Relaxed structures from a DFT study of B at the coincidence interface of Mo(110) with N-terminated WC-type TaN(0001)

They can include metastable forms and reference structures, such as a clean host or a free molecule. Learned potentials proposed many of the starting structures, and made any amorphous part.

A slab (BMo89N56Ta42), relaxed in r2SCAN with the first 43 atoms held:
188
Lattice="0 7.7175 0 -13.6428 0 0 0 0 34.03" pbc="T T F"
Ta -7.311 0.34 13.397
Ta -13.247 1.516 13.412
Ta -2.503 2.002 13.376
Ta -5.38 2.527 13.371
Ta -8.296 3.112 13.43
Ta -0.578 4.255 13.393
Ta -3.467 4.739 13.373
Ta -6.343 5.292 13.394
Ta -12.262 6.477 13.447
Ta -1.54 6.986 13.381
Ta -4.421 7.488 13.366
Ta -10.272 0.92 13.471
Ta -11.268 3.704 13.487
Ta -9.288 5.874 13.455
N -6.949 1.996 14.668
N -7.91 4.771 14.691
N -5.987 6.945 14.685
N -8.869 7.511 14.684
N -12.034 0.483 14.808
N -1.248 0.929 14.797
N -4.09 1.382 14.767
N -9.873 2.564 14.752
N -13.005 3.226 14.801
N -2.207 3.646 14.785
N -5.044 4.138 14.751
N -0.305 5.943 14.792
N -3.147 6.373 14.777
N -10.993 5.407 14.867
Mo -2.553 1.939 16.229
Mo -5.4 2.187 16.242
Mo -0.736 4.326 16.245
Mo -3.5 4.634 16.224
Mo -1.613 6.983 16.233
Mo -4.436 7.294 16.222
Mo -13.432 1.659 16.27
Mo -9.119 4.539 16.331
Mo -6.352 4.677 16.347
Mo -12.505 6.724 16.314
Mo -10.798 1.793 16.408
Mo -8.129 2.03 16.39
Mo -9.86 7.12 16.394
Mo -7.203 7.239 16.376
Mo -11.783 4.179 16.456
B -10.586 7.013 6.069
N -11.684 0.232 6.399
N -10.859 5.599 6.407
N -9.219 7.482 6.404
N -1.084 0.912 6.507
N -4.068 1.489 6.51
N -7.033 1.998 6.507
N -9.941 2.65 6.55
N -12.799 3.155 6.505
N -2.136 3.681 6.507
N -5.051 4.217 6.507
N -0.17 5.896 6.545
N -3.118 6.444 6.508
N -6.09 7.018 6.509
N -7.999 4.812 6.554
Ta -2.434 1.993 7.513
Ta -5.425 2.546 7.519
Ta -8.299 3.114 7.548
Ta -0.5 4.189 7.538
Ta -3.438 4.772 7.527
Ta -6.351 5.333 7.539
Ta -1.503 6.989 7.526
Ta -4.457 7.525 7.522
Ta -7.445 0.336 7.574
Ta -13.104 1.47 7.565
Ta -11.238 3.763 7.588
Ta -10.257 1.073 7.678
Ta -9.217 5.828 7.68
Ta -12.312 6.415 7.67
N -11.907 0.387 9.146
N -1.18 0.919 9.114
N -4.11 1.444 9.1
N -7.038 1.998 9.12
N -12.872 3.118 9.133
N -2.153 3.662 9.107
N -5.088 4.209 9.105
N -3.132 6.412 9.106
N -6.064 6.97 9.109
N -8.974 7.539 9.145
N -9.971 2.592 9.199
N -8.001 4.762 9.174
N -10.932 5.327 9.155
N -0.205 5.877 9.159
Ta -7.353 0.352 10.518
Ta -13.208 1.475 10.525
Ta -2.485 2.008 10.488
Ta -5.405 2.549 10.49
Ta -8.33 3.113 10.545
Ta -0.538 4.223 10.516
Ta -3.458 4.757 10.489
Ta -6.378 5.309 10.513
Ta -1.513 6.977 10.503
Ta -4.432 7.513 10.487
Ta -10.285 0.919 10.571
Ta -11.26 3.68 10.566
Ta -9.308 5.876 10.565
Ta -12.231 6.439 10.56
N -4.101 1.44 11.929
N -7.021 2 11.949
N -2.164 3.661 11.943
N -5.072 4.194 11.937
N -3.132 6.406 11.933
N -6.044 6.954 11.939
N -11.916 0.388 12.006
N -1.191 0.919 11.953
N -9.96 2.577 12.014
N -12.886 3.145 11.99
N -7.999 4.764 11.974
N -10.941 5.337 12.026
N -0.22 5.893 11.973
N -8.981 7.525 11.989
Mo -0.846 0.586 18.5
Mo -6.305 0.712 18.494
Mo -3.575 0.687 18.474
Mo -1.766 3.198 18.495
Mo -7.24 3.282 18.494
Mo -4.483 3.279 18.48
Mo -13.589 5.703 18.544
Mo -8.165 5.827 18.525
Mo -2.664 5.805 18.477
Mo -5.4 5.854 18.477
Mo -11.802 0.551 18.596
Mo -9.061 0.661 18.605
Mo -12.706 3.112 18.619
Mo -9.973 3.195 18.625
Mo -10.877 5.728 18.611
Mo -5.415 1.981 20.74
Mo -2.687 1.953 20.735
Mo -3.601 4.54 20.729
Mo -4.5 7.12 20.733
Mo -1.786 7.085 20.745
Mo -13.616 1.923 20.777
Mo -10.867 1.917 20.818
Mo -8.127 1.94 20.788
Mo -11.796 4.486 20.81
Mo -9.035 4.499 20.796
Mo -6.317 4.546 20.759
Mo -0.881 4.509 20.762
Mo -12.7 7.062 20.787
Mo -9.953 7.062 20.801
Mo -7.216 7.1 20.768
Mo -11.791 0.641 23.009
Mo -3.604 0.646 22.954
Mo -0.88 0.645 22.985
Mo -9.043 0.656 23.004
Mo -6.32 0.654 22.98
Mo -12.701 3.215 23.008
Mo -9.964 3.222 23.009
Mo -7.22 3.241 23.009
Mo -4.507 3.218 22.973
Mo -1.798 3.221 22.983
Mo -13.618 5.79 22.999
Mo -10.867 5.791 23.018
Mo -8.138 5.806 23.014
Mo -5.426 5.785 22.981
Mo -2.693 5.793 22.965
Mo -13.61 1.937 25.245
Mo -8.146 1.922 25.179
Mo -5.435 1.952 25.213
Mo -2.691 1.952 25.2
Mo -11.787 4.501 25.249
Mo -3.623 4.538 25.223
Mo -0.877 4.512 25.234
Mo -9.964 7.059 25.229
Mo -7.197 7.067 25.234
Mo -4.494 7.09 25.156
Mo -1.795 7.103 25.241
Mo -10.863 1.908 25.264
Mo -9.026 4.478 25.252
Mo -6.316 4.508 25.267
Mo -12.7 7.075 25.251
Mo -3.684 0.708 27.341
Mo -9.954 3.151 27.327
Mo -1.811 3.233 27.341
Mo -4.41 3.288 27.315
Mo -8.247 5.701 27.335
Mo -2.716 5.856 27.312
Mo -11.784 0.614 27.365
Mo -8.977 0.562 27.359
Mo -0.889 0.677 27.356
Mo -12.671 3.234 27.362
Mo -10.861 5.773 27.354
Mo -0.002 5.778 27.357
Mo -6.751 1.772 27.52
Mo -5.879 7.169 27.526

A slab (BMo89N56Ta42), relaxed in r2SCAN with the first 43 atoms held:
188
Lattice="0 7.7175 0 -13.6428 0 0 0 0 34.03" pbc="T T F"
Ta -7.311 0.34 13.397
Ta -13.247 1.516 13.412
Ta -2.503 2.002 13.376
Ta -5.38 2.527 13.371
Ta -8.296 3.112 13.43
Ta -0.578 4.255 13.393
Ta -3.467 4.739 13.373
Ta -6.343 5.292 13.394
Ta -12.262 6.477 13.447
Ta -1.54 6.986 13.381
Ta -4.421 7.488 13.366
Ta -10.272 0.92 13.471
Ta -11.268 3.704 13.487
Ta -9.288 5.874 13.455
N -6.949 1.996 14.668
N -7.91 4.771 14.691
N -5.987 6.945 14.685
N -8.869 7.511 14.684
N -12.034 0.483 14.808
N -1.248 0.929 14.797
N -4.09 1.382 14.767
N -9.873 2.564 14.752
N -13.005 3.226 14.801
N -2.207 3.646 14.785
N -5.044 4.138 14.751
N -0.305 5.943 14.792
N -3.147 6.373 14.777
N -10.993 5.407 14.867
Mo -2.553 1.939 16.229
Mo -5.4 2.187 16.242
Mo -0.736 4.326 16.245
Mo -3.5 4.634 16.224
Mo -1.613 6.983 16.233
Mo -4.436 7.294 16.222
Mo -13.432 1.659 16.27
Mo -9.119 4.539 16.331
Mo -6.352 4.677 16.347
Mo -12.505 6.724 16.314
Mo -10.798 1.793 16.408
Mo -8.129 2.03 16.39
Mo -9.86 7.12 16.394
Mo -7.203 7.239 16.376
Mo -11.783 4.179 16.456
N -1.129 0.949 6.517
N -4.053 1.505 6.498
N -6.981 2.056 6.526
N -12.824 3.147 6.547
N -2.103 3.708 6.507
N -5.029 4.262 6.503
N -7.955 4.809 6.542
N -0.155 5.907 6.531
N -3.078 6.465 6.499
N -6.005 7.018 6.512
N -11.851 0.388 6.557
N -9.903 2.595 6.564
N -10.877 5.349 6.565
N -8.93 7.56 6.554
Ta -2.457 2.037 7.529
Ta -5.387 2.59 7.528
Ta -3.432 4.795 7.524
Ta -6.365 5.344 7.542
Ta -1.482 6.996 7.541
Ta -4.409 7.551 7.521
Ta -7.343 0.38 7.556
Ta -10.27 0.921 7.597
Ta -13.18 1.476 7.572
Ta -8.32 3.133 7.576
Ta -11.241 3.676 7.599
Ta -0.509 4.236 7.557
Ta -9.296 5.885 7.591
Ta -12.211 6.433 7.587
N -1.174 0.915 9.124
N -4.11 1.458 9.104
N -7.051 2.01 9.132
N -2.151 3.668 9.113
N -5.091 4.213 9.109
N -8.026 4.767 9.15
N -0.198 5.879 9.139
N -3.13 6.421 9.105
N -6.072 6.968 9.118
N -11.9 0.367 9.166
N -9.968 2.568 9.173
N -12.867 3.125 9.156
N -10.934 5.325 9.175
N -8.999 7.526 9.162
Ta -7.361 0.352 10.521
Ta -13.203 1.473 10.536
Ta -2.483 2.011 10.493
Ta -5.409 2.554 10.493
Ta -8.336 3.112 10.542
Ta -0.534 4.226 10.519
Ta -3.458 4.762 10.489
Ta -6.385 5.311 10.509
Ta -1.508 6.977 10.504
Ta -4.433 7.515 10.487
Ta -10.284 0.916 10.566
Ta -11.256 3.676 10.572
Ta -9.31 5.872 10.558
Ta -12.229 6.434 10.555
N -4.101 1.441 11.929
N -2.164 3.663 11.944
N -5.073 4.197 11.937
N -3.132 6.407 11.933
N -6.044 6.954 11.939
N -11.914 0.385 12.007
N -1.191 0.92 11.956
N -7.022 2.002 11.95
N -9.959 2.572 12.016
N -12.885 3.145 11.994
N -8.001 4.765 11.974
N -10.94 5.336 12.027
N -0.218 5.893 11.973
N -8.982 7.523 11.99
Mo -0.843 0.587 18.502
Mo -6.301 0.714 18.495
Mo -3.571 0.691 18.473
Mo -1.762 3.2 18.495
Mo -7.239 3.284 18.494
Mo -4.479 3.281 18.48
Mo -13.587 5.706 18.546
Mo -8.167 5.83 18.526
Mo -2.662 5.808 18.478
Mo -5.394 5.858 18.478
Mo -11.799 0.556 18.598
Mo -9.059 0.664 18.605
Mo -12.707 3.116 18.62
Mo -9.972 3.197 18.623
Mo -10.878 5.731 18.61
Mo -5.408 1.984 20.739
Mo -2.684 1.953 20.734
Mo -6.312 4.549 20.747
Mo -3.596 4.54 20.728
Mo -4.496 7.12 20.734
Mo -1.783 7.089 20.748
Mo -13.61 1.929 20.777
Mo -10.865 1.925 20.816
Mo -8.125 1.948 20.782
Mo -11.789 4.495 20.815
Mo -9.031 4.509 20.796
Mo -0.881 4.513 20.767
Mo -12.698 7.067 20.79
Mo -9.948 7.075 20.802
Mo -7.214 7.106 20.762
Mo -11.784 0.647 23.015
Mo -9.036 0.655 23.013
Mo -6.314 0.668 22.983
Mo -3.598 0.659 22.968
Mo -0.879 0.652 22.992
Mo -12.695 3.222 23.008
Mo -9.952 3.223 23.023
Mo -7.221 3.232 23
Mo -4.502 3.233 22.972
Mo -1.792 3.23 22.988
Mo -13.61 5.796 23.001
Mo -10.868 5.796 23.017
Mo -8.134 5.797 23
Mo -5.411 5.804 22.968
Mo -2.695 5.804 22.978
Mo -13.602 1.944 25.239
Mo -5.403 1.937 25.228
Mo -2.689 1.934 25.224
Mo -9.036 4.521 25.248
Mo -6.303 4.525 25.232
Mo -3.613 4.528 25.244
Mo -0.869 4.513 25.223
Mo -12.692 7.088 25.248
Mo -7.218 7.089 25.2
Mo -4.51 7.078 25.215
Mo -1.782 7.084 25.237
Mo -10.861 1.945 25.254
Mo -8.115 1.954 25.255
Mo -11.78 4.521 25.261
Mo -9.954 7.086 25.252
B -5.808 6.086 26.905
Mo -6.309 0.578 27.343
Mo -9.025 0.666 27.35
Mo -3.615 0.674 27.339
Mo -7.205 3.218 27.339
Mo -4.48 3.177 27.327
Mo -8.066 5.812 27.338
Mo -2.652 5.764 27.33
Mo -11.777 0.645 27.371
Mo -0.87 0.677 27.361
Mo -12.694 3.244 27.362
Mo -9.947 3.231 27.374
Mo -1.794 3.222 27.353
Mo -10.85 5.802 27.369
Mo 0 5.807 27.364

A slab (BMo89N56Ta42), relaxed in r2SCAN with the first 43 atoms held:
188
Lattice="0 7.7175 0 -13.6428 0 0 0 0 34.03" pbc="T T F"
Ta -7.311 0.34 13.397
Ta -13.247 1.516 13.412
Ta -2.503 2.002 13.376
Ta -5.38 2.527 13.371
Ta -8.296 3.112 13.43
Ta -0.578 4.255 13.393
Ta -3.467 4.739 13.373
Ta -6.343 5.292 13.394
Ta -12.262 6.477 13.447
Ta -1.54 6.986 13.381
Ta -4.421 7.488 13.366
Ta -10.272 0.92 13.471
Ta -11.268 3.704 13.487
Ta -9.288 5.874 13.455
N -6.949 1.996 14.668
N -7.91 4.771 14.691
N -5.987 6.945 14.685
N -8.869 7.511 14.684
N -12.034 0.483 14.808
N -1.248 0.929 14.797
N -4.09 1.382 14.767
N -9.873 2.564 14.752
N -13.005 3.226 14.801
N -2.207 3.646 14.785
N -5.044 4.138 14.751
N -0.305 5.943 14.792
N -3.147 6.373 14.777
N -10.993 5.407 14.867
Mo -2.553 1.939 16.229
Mo -5.4 2.187 16.242
Mo -0.736 4.326 16.245
Mo -3.5 4.634 16.224
Mo -1.613 6.983 16.233
Mo -4.436 7.294 16.222
Mo -13.432 1.659 16.27
Mo -9.119 4.539 16.331
Mo -6.352 4.677 16.347
Mo -12.505 6.724 16.314
Mo -10.798 1.793 16.408
Mo -8.129 2.03 16.39
Mo -9.86 7.12 16.394
Mo -7.203 7.239 16.376
Mo -11.783 4.179 16.456
N -1.125 0.949 6.517
N -4.049 1.506 6.497
N -6.976 2.057 6.526
N -12.82 3.147 6.547
N -2.098 3.708 6.506
N -5.024 4.264 6.503
N -7.95 4.81 6.542
N -0.151 5.907 6.531
N -3.073 6.466 6.499
N -6 7.019 6.512
N -11.847 0.388 6.557
N -9.898 2.596 6.564
N -10.872 5.349 6.565
N -8.925 7.562 6.554
Ta -2.455 2.037 7.529
Ta -5.385 2.59 7.528
Ta -3.431 4.795 7.523
Ta -6.363 5.345 7.542
Ta -1.48 6.996 7.541
Ta -4.408 7.552 7.521
Ta -7.342 0.381 7.556
Ta -10.269 0.921 7.598
Ta -13.179 1.476 7.572
Ta -8.319 3.134 7.576
Ta -11.24 3.676 7.6
Ta -0.507 4.236 7.557
Ta -9.295 5.886 7.591
Ta -12.209 6.433 7.588
N -1.174 0.915 9.124
N -4.11 1.458 9.104
N -7.051 2.009 9.132
N -2.152 3.669 9.113
N -5.092 4.213 9.109
N -8.027 4.767 9.15
N -0.198 5.879 9.139
N -3.13 6.421 9.105
N -6.072 6.968 9.118
N -11.9 0.367 9.166
N -9.969 2.568 9.173
N -12.868 3.125 9.156
N -10.935 5.325 9.175
N -9 7.526 9.162
Ta -7.361 0.352 10.521
Ta -13.203 1.473 10.536
Ta -2.483 2.011 10.493
Ta -5.409 2.554 10.493
Ta -8.336 3.112 10.542
Ta -0.534 4.226 10.519
Ta -3.458 4.762 10.489
Ta -6.385 5.311 10.509
Ta -1.508 6.977 10.504
Ta -4.433 7.515 10.486
Ta -10.284 0.916 10.566
Ta -11.256 3.676 10.572
Ta -9.31 5.872 10.559
Ta -12.229 6.434 10.555
N -4.101 1.441 11.929
N -2.164 3.663 11.944
N -5.073 4.197 11.937
N -3.132 6.407 11.933
N -6.044 6.954 11.939
N -11.914 0.385 12.007
N -1.191 0.92 11.956
N -7.022 2.002 11.95
N -9.959 2.572 12.016
N -12.885 3.145 11.994
N -8.001 4.765 11.974
N -10.94 5.336 12.027
N -0.218 5.893 11.973
N -8.981 7.523 11.99
Mo -0.846 0.584 18.503
Mo -6.304 0.712 18.494
Mo -3.574 0.688 18.474
Mo -1.764 3.199 18.493
Mo -7.24 3.281 18.494
Mo -4.479 3.28 18.482
Mo -13.586 5.704 18.544
Mo -8.167 5.828 18.524
Mo -2.662 5.807 18.475
Mo -5.397 5.856 18.479
Mo -11.802 0.553 18.596
Mo -9.062 0.66 18.605
Mo -12.708 3.114 18.622
Mo -9.973 3.194 18.624
Mo -10.878 5.73 18.611
Mo -2.687 1.948 20.735
Mo -5.412 1.98 20.734
Mo -3.599 4.536 20.73
Mo -6.318 4.551 20.747
Mo -4.497 7.118 20.729
Mo -1.785 7.082 20.742
Mo -13.614 1.924 20.779
Mo -10.865 1.919 20.82
Mo -8.126 1.946 20.787
Mo -11.79 4.489 20.815
Mo -9.034 4.505 20.793
Mo -0.884 4.509 20.766
Mo -12.701 7.063 20.787
Mo -9.952 7.068 20.801
Mo -7.219 7.101 20.767
Mo -11.785 0.643 23.014
Mo -9.045 0.649 23.012
Mo -6.322 0.645 22.983
Mo -0.88 0.648 22.991
Mo -3.606 0.652 22.968
Mo -12.702 3.218 23.008
Mo -9.956 3.219 23.023
Mo -7.228 3.225 22.994
Mo -4.507 3.233 22.961
Mo -1.792 3.222 22.981
Mo -13.617 5.791 22.998
Mo -10.866 5.789 23.023
Mo -8.138 5.797 23.012
Mo -5.418 5.798 22.974
Mo -2.7 5.8 22.982
Mo -13.609 1.936 25.241
Mo -8.122 1.947 25.238
Mo -5.41 1.932 25.186
Mo -2.691 1.94 25.224
Mo -11.786 4.515 25.236
Mo -6.326 4.496 25.234
Mo -3.603 4.506 25.221
Mo -0.874 4.506 25.245
Mo -12.7 7.082 25.243
Mo -7.229 7.088 25.239
Mo -4.519 7.068 25.236
Mo -1.789 7.081 25.23
Mo -10.871 1.941 25.259
Mo -9.028 4.498 25.273
Mo -9.958 7.092 25.251
B -6.806 2.933 26.901
Mo -3.622 0.634 27.337
Mo -6.315 0.726 27.344
Mo -4.563 3.203 27.331
Mo -10.023 3.253 27.344
Mo -8.163 5.847 27.336
Mo -5.424 5.797 27.335
Mo -11.793 0.628 27.369
Mo -9.033 0.618 27.351
Mo -0.885 0.664 27.363
Mo -12.664 3.218 27.37
Mo -1.805 3.219 27.358
Mo -13.609 5.782 27.357
Mo -10.868 5.8 27.366
Mo -2.704 5.789 27.361

A slab (BMo89N56Ta42), relaxed in r2SCAN with the first 43 atoms held:
188
Lattice="0 7.7175 0 -13.6428 0 0 0 0 34.03" pbc="T T F"
Ta -7.311 0.34 13.397
Ta -13.247 1.516 13.412
Ta -2.503 2.002 13.376
Ta -5.38 2.527 13.371
Ta -8.296 3.112 13.43
Ta -0.578 4.255 13.393
Ta -3.467 4.739 13.373
Ta -6.343 5.292 13.394
Ta -12.262 6.477 13.447
Ta -1.54 6.986 13.381
Ta -4.421 7.488 13.366
Ta -10.272 0.92 13.471
Ta -11.268 3.704 13.487
Ta -9.288 5.874 13.455
N -6.949 1.996 14.668
N -7.91 4.771 14.691
N -5.987 6.945 14.685
N -8.869 7.511 14.684
N -12.034 0.483 14.808
N -1.248 0.929 14.797
N -4.09 1.382 14.767
N -9.873 2.564 14.752
N -13.005 3.226 14.801
N -2.207 3.646 14.785
N -5.044 4.138 14.751
N -0.305 5.943 14.792
N -3.147 6.373 14.777
N -10.993 5.407 14.867
Mo -2.553 1.939 16.229
Mo -5.4 2.187 16.242
Mo -0.736 4.326 16.245
Mo -3.5 4.634 16.224
Mo -1.613 6.983 16.233
Mo -4.436 7.294 16.222
Mo -13.432 1.659 16.27
Mo -9.119 4.539 16.331
Mo -6.352 4.677 16.347
Mo -12.505 6.724 16.314
Mo -10.798 1.793 16.408
Mo -8.129 2.03 16.39
Mo -9.86 7.12 16.394
Mo -7.203 7.239 16.376
Mo -11.783 4.179 16.456
N -1.127 0.949 6.517
N -4.051 1.506 6.498
N -6.978 2.057 6.526
N -12.822 3.147 6.547
N -2.101 3.708 6.507
N -5.026 4.263 6.503
N -7.952 4.81 6.542
N -0.153 5.907 6.531
N -3.075 6.466 6.499
N -6.003 7.019 6.512
N -11.849 0.388 6.557
N -9.9 2.596 6.564
N -10.875 5.349 6.565
N -8.927 7.561 6.554
Ta -2.456 2.037 7.529
Ta -5.386 2.59 7.528
Ta -3.431 4.795 7.524
Ta -6.364 5.345 7.542
Ta -1.481 6.996 7.541
Ta -4.408 7.552 7.521
Ta -7.343 0.381 7.556
Ta -10.27 0.921 7.598
Ta -13.18 1.476 7.572
Ta -8.32 3.133 7.576
Ta -11.24 3.676 7.6
Ta -0.508 4.236 7.557
Ta -9.296 5.885 7.591
Ta -12.21 6.433 7.588
N -1.174 0.915 9.124
N -4.11 1.458 9.104
N -7.051 2.01 9.132
N -2.151 3.669 9.113
N -5.091 4.213 9.109
N -8.026 4.768 9.15
N -0.197 5.879 9.14
N -3.13 6.421 9.106
N -6.072 6.968 9.118
N -11.9 0.367 9.166
N -9.968 2.568 9.173
N -12.867 3.125 9.156
N -10.934 5.325 9.175
N -8.999 7.526 9.162
Ta -7.361 0.352 10.521
Ta -13.203 1.473 10.536
Ta -2.483 2.011 10.493
Ta -5.409 2.554 10.493
Ta -8.336 3.112 10.542
Ta -0.533 4.226 10.519
Ta -3.458 4.762 10.489
Ta -6.385 5.311 10.509
Ta -1.508 6.977 10.504
Ta -4.433 7.515 10.487
Ta -10.284 0.916 10.566
Ta -11.256 3.676 10.572
Ta -9.31 5.872 10.559
Ta -12.229 6.434 10.555
N -4.101 1.441 11.929
N -2.164 3.663 11.944
N -5.073 4.197 11.937
N -3.132 6.407 11.933
N -6.044 6.954 11.939
N -11.914 0.385 12.007
N -1.191 0.92 11.956
N -7.022 2.002 11.95
N -9.959 2.572 12.016
N -12.885 3.145 11.994
N -8.001 4.765 11.974
N -10.94 5.336 12.027
N -0.218 5.893 11.973
N -8.981 7.523 11.99
Mo -0.85 0.585 18.503
Mo -6.307 0.71 18.498
Mo -3.576 0.687 18.471
Mo -1.769 3.198 18.494
Mo -7.243 3.279 18.493
Mo -4.485 3.276 18.485
Mo -13.591 5.703 18.544
Mo -8.169 5.826 18.527
Mo -2.669 5.806 18.48
Mo -5.4 5.852 18.478
Mo -11.805 0.552 18.599
Mo -9.065 0.658 18.601
Mo -12.714 3.114 18.618
Mo -9.976 3.191 18.625
Mo -10.885 5.726 18.61
Mo -2.697 1.943 20.738
Mo -5.416 1.978 20.736
Mo -6.322 4.544 20.749
Mo -3.606 4.533 20.731
Mo -4.51 7.114 20.74
Mo -1.794 7.081 20.747
Mo -13.624 1.922 20.775
Mo -10.879 1.914 20.81
Mo -8.131 1.941 20.792
Mo -11.798 4.486 20.814
Mo -9.04 4.499 20.794
Mo -0.894 4.506 20.766
Mo -12.711 7.059 20.786
Mo -9.956 7.067 20.801
Mo -7.221 7.097 20.764
Mo -11.797 0.641 23.01
Mo -9.052 0.648 23.003
Mo -6.329 0.644 22.993
Mo -3.618 0.649 22.974
Mo -0.893 0.641 22.992
Mo -12.712 3.211 23.011
Mo -9.966 3.214 23.015
Mo -7.235 3.217 23.006
Mo -4.526 3.222 22.981
Mo -1.801 3.217 22.981
Mo -13.626 5.787 23
Mo -10.887 5.779 23.005
Mo -8.145 5.788 23.002
Mo -5.428 5.791 22.982
Mo -2.709 5.793 22.979
Mo -13.616 1.933 25.242
Mo -8.147 1.919 25.246
Mo -5.426 1.915 25.23
Mo -2.701 1.932 25.226
Mo -11.791 4.506 25.245
Mo -9.051 4.511 25.249
Mo -3.609 4.497 25.214
Mo -0.888 4.511 25.246
Mo -12.709 7.074 25.243
Mo -9.973 7.076 25.207
Mo -7.253 7.057 25.233
Mo -4.519 7.068 25.238
Mo -1.796 7.077 25.232
Mo -10.869 1.943 25.258
Mo -6.349 4.506 25.257
B -8.575 6.076 26.914
Mo -11.781 0.657 27.349
Mo -6.355 0.657 27.349
Mo -7.219 3.148 27.333
Mo -9.964 3.204 27.345
Mo -5.374 5.746 27.334
Mo -10.83 5.8 27.34
Mo -9.07 0.559 27.35
Mo -0.882 0.634 27.364
Mo -3.611 0.66 27.357
Mo -12.701 3.222 27.369
Mo -4.529 3.201 27.358
Mo -1.8 3.229 27.355
Mo -13.604 5.792 27.361
Mo -2.743 5.791 27.364
